Relaxed structures: NbAl

In NbAl, every Nb atom was replaced by Ti, Mo or Ta. Each began in the structure of NbAl, and the atoms and the lattice relaxed within its symmetry.

NbAl (Cmmm), relaxed in r2SCAN (VASP):
{"group": "Cmmm", "cell": {"a": 3.736, "b": 4.223, "c": 4.22}, "sites": [["Al", "2c", 0, 0.5, 0.5], ["Nb", "2a", 0, 0, 0]]}

NbAl (Cmmm), relaxed in PBEsol (VASP):
{"group": "Cmmm", "cell": {"a": 3.679, "b": 4.221, "c": 4.221}, "sites": [["Al", "2c", 0, 0.5, 0.5], ["Nb", "2a", 0, 0, 0]]}

NbAl (Cmmm), relaxed in LDA (ABINIT):
{"group": "Cmmm", "cell": {"a": 3.651, "b": 4.191, "c": 4.19}, "sites": [["Al", "2c", 0, 0.5, 0.5], ["Nb", "2a", 0, 0, 0]]}

NbAl (Cmmm), relaxed in MS1 (VASP):
{"group": "Cmmm", "cell": {"a": 3.714, "b": 4.243, "c": 4.229}, "sites": [["Al", "2c", 0, 0.5, 0.5], ["Nb", "2a", 0, 0, 0]]}

TiAl (P4/mmm), relaxed in MS1 (VASP):
{"group": "P4/mmm", "cell": {"a": 2.817, "c": 4.082}, "sites": [["Al", "1d", 0.5, 0.5, 0.5], ["Ti", "1a", 0, 0, 0]]}

MoAl (Cmmm), relaxed in r2SCAN (VASP):
{"group": "Cmmm", "cell": {"a": 3.295, "b": 4.313, "c": 4.255}, "sites": [["Al", "2c", 0, 0.5, 0.5], ["Mo", "2a", 0, 0, 0]]}

MoAl (Cmmm), relaxed in LDA (ABINIT):
{"group": "Cmmm", "cell": {"a": 3.253, "b": 4.275, "c": 4.2}, "sites": [["Al", "2c", 0, 0.5, 0.5], ["Mo", "2a", 0, 0, 0]]}

MoAl (Cmmm), relaxed in MS1 (VASP):
{"group": "Cmmm", "cell": {"a": 3.293, "b": 4.323, "c": 4.256}, "sites": [["Al", "2c", 0, 0.5, 0.5], ["Mo", "2a", 0, 0, 0]]}

TaAl (Cmmm), relaxed in r2SCAN (VASP):
{"group": "Cmmm", "cell": {"a": 3.844, "b": 4.129, "c": 4.173}, "sites": [["Al", "2c", 0, 0.5, 0.5], ["Ta", "2a", 0, 0, 0]]}

TaAl (Cmmm), relaxed in PBEsol (VASP):
{"group": "Cmmm", "cell": {"a": 3.737, "b": 4.174, "c": 4.197}, "sites": [["Al", "2c", 0, 0.5, 0.5], ["Ta", "2a", 0, 0, 0]]}

TaAl (Cmmm), relaxed in LDA (ABINIT):
{"group": "Cmmm", "cell": {"a": 3.686, "b": 4.138, "c": 4.164}, "sites": [["Al", "2c", 0, 0.5, 0.5], ["Ta", "2a", 0, 0, 0]]}

TaAl (Cmmm), relaxed in MS1 (VASP):
{"group": "Cmmm", "cell": {"a": 3.724, "b": 4.186, "c": 4.213}, "sites": [["Al", "2c", 0, 0.5, 0.5], ["Ta", "2a", 0, 0, 0]]}

MoAl (Cmmm), held on the lattice of NbAl, relaxed in r2SCAN (VASP):
{"group": "Cmmm", "cell": {"a": 3.736, "b": 4.223, "c": 4.22}, "sites": [["Al", "2c", 0, 0.5, 0.5], ["Mo", "2a", 0, 0, 0]]}

MoAl (Cmmm), held on the lattice of NbAl, relaxed in PBEsol (VASP):
{"group": "Cmmm", "cell": {"a": 3.679, "b": 4.221, "c": 4.221}, "sites": [["Al", "2c", 0, 0.5, 0.5], ["Mo", "2a", 0, 0, 0]]}

MoAl (Cmmm), held on the lattice of NbAl, relaxed in LDA (ABINIT):
{"group": "Cmmm", "cell": {"a": 3.652, "b": 4.191, "c": 4.19}, "sites": [["Al", "2c", 0, 0.5, 0.5], ["Mo", "2a", 0, 0, 0]]}

MoAl (Cmmm), held on the lattice of NbAl, relaxed in MS1 (VASP):
{"group": "Cmmm", "cell": {"a": 3.714, "b": 4.243, "c": 4.229}, "sites": [["Al", "2c", 0, 0.5, 0.5], ["Mo", "2a", 0, 0, 0]]}
